Relaxed point defects in SbTeNb6 (Pm-3)

Each is one defect in a periodic cell, named by the atoms that it adds and removes. Nearby atoms may have rearranged, and its site needn't be the most stable one. Unless it was free, the lattice is the bulk crystal's, which may come from another functional.

One interstitial H atom (HNb6SbTe), relaxed in r2SCAN with the lattice free:
9
Lattice="-5.2992 0 0 0 0 5.3022 5.2992 5.3258 5.3021" pbc="T T T"
Nb -3.822 0.005 2.667
Nb -1.207 0.005 2.667
H 0.135 1.379 2.667
Nb 0.135 2.764 4.005
Sb -5.164 0.069 5.318
Nb -2.514 1.396 5.318
Nb 2.785 4.053 5.318
Nb 0.135 2.764 6.631
Te -2.514 2.715 7.969
